Relaxed structures: In0.5Ga0.5P/In0.3125Al0.3125Ga0.375P on GaAs(001)

Each layer is strained to the substrate's lattice, and an alloy is one quasirandom cell.

A superlattice of the two layers (Al9Ga21In18P48), relaxed in r2SCAN:
96
Lattice="7.9917 0 0 0 7.9917 0 0 0 33.5375" pbc="T T T"
Ga 3.993 0.005 0.609
Ga 0 3.991 0.599
Ga 3.992 3.992 0.597
In 7.985 0.015 0.66
P 1.999 3.969 1.895
P 5.987 4.071 1.935
P 2.119 0.026 2.021
P 5.866 7.905 2.063
Ga 5.949 5.948 3.416
In 2.046 2.041 3.516
In 5.953 2.032 3.468
In 2.034 5.953 3.461
P 7.869 5.989 4.8
P 4.114 5.882 4.928
P 7.983 1.992 4.955
P 4.014 2.11 5.084
Ga 4.044 4.042 6.426
In 7.953 4.038 6.414
In 4.039 7.949 6.422
In 7.944 7.94 6.419
P 2.109 4.107 7.784
P 5.89 4.004 7.906
P 1.997 7.879 7.903
P 5.99 0.004 8.025
In 2.038 2.034 9.264
Ga 5.955 2.04 9.285
Ga 2.043 5.954 9.253
Ga 5.963 5.964 9.267
P 0.003 5.882 10.512
P 7.886 2.117 10.632
P 4.007 5.989 10.64
P 4.105 1.998 10.758
Ga 4.033 4.036 12.021
Ga 7.95 4.045 11.993
Ga 4.044 7.947 12.028
In 7.957 7.954 11.972
P 1.989 4.017 13.252
P 2.09 7.977 13.335
P 5.998 4.116 13.397
P 5.917 7.875 13.479
In 2.012 2.025 14.797
In 5.986 2.02 14.846
In 2.009 5.972 14.859
Ga 5.981 5.974 14.894
P 4.082 5.971 16.334
P 7.904 5.98 16.32
P 0.026 2.009 16.353
P 3.975 2.016 16.365
Ga 3.997 0.003 17.627
Al 7.989 0.004 17.619
Al 4 3.988 17.668
Al 7.99 3.988 17.67
P 5.994 0.096 18.916
P 5.982 3.893 18.968
P 2.014 4.005 19
P 1.999 7.978 18.951
Ga 2.012 1.973 20.32
Ga 2.016 6.014 20.318
Al 5.974 1.972 20.355
In 5.972 6.013 20.359
P 0.005 1.99 21.623
P 3.982 1.897 21.713
P 0.119 5.994 21.686
P 3.873 6.087 21.774
In 0.034 0.004 23.189
In 0.047 3.985 23.187
In 3.955 3.986 23.182
Ga 3.943 7.99 23.182
P 5.888 7.895 24.559
P 2.087 0.012 24.68
P 5.995 4.096 24.661
P 2.004 3.982 24.779
Ga 2.019 1.973 26.041
In 5.978 1.972 26.031
Ga 2.017 6.016 26.04
Al 5.973 6.022 26.02
P 0.112 1.977 27.429
P 3.994 6.009 27.395
P 7.991 6.021 27.364
P 3.888 1.989 27.458
Al 0.032 0 28.738
Al 0.039 4 28.694
Al 3.959 4.001 28.712
Ga 3.951 0.001 28.753
P 5.99 3.899 29.937
P 5.994 0.097 29.994
P 2.006 4.013 30.077
P 1.989 7.978 30.128
Ga 2.007 2.017 31.436
Al 5.981 2.02 31.384
Ga 2.009 5.978 31.443
In 5.981 5.976 31.389
P 7.967 2.085 32.715
P 4.016 2 32.777
P 0.084 5.913 32.79
P 3.912 5.994 32.846
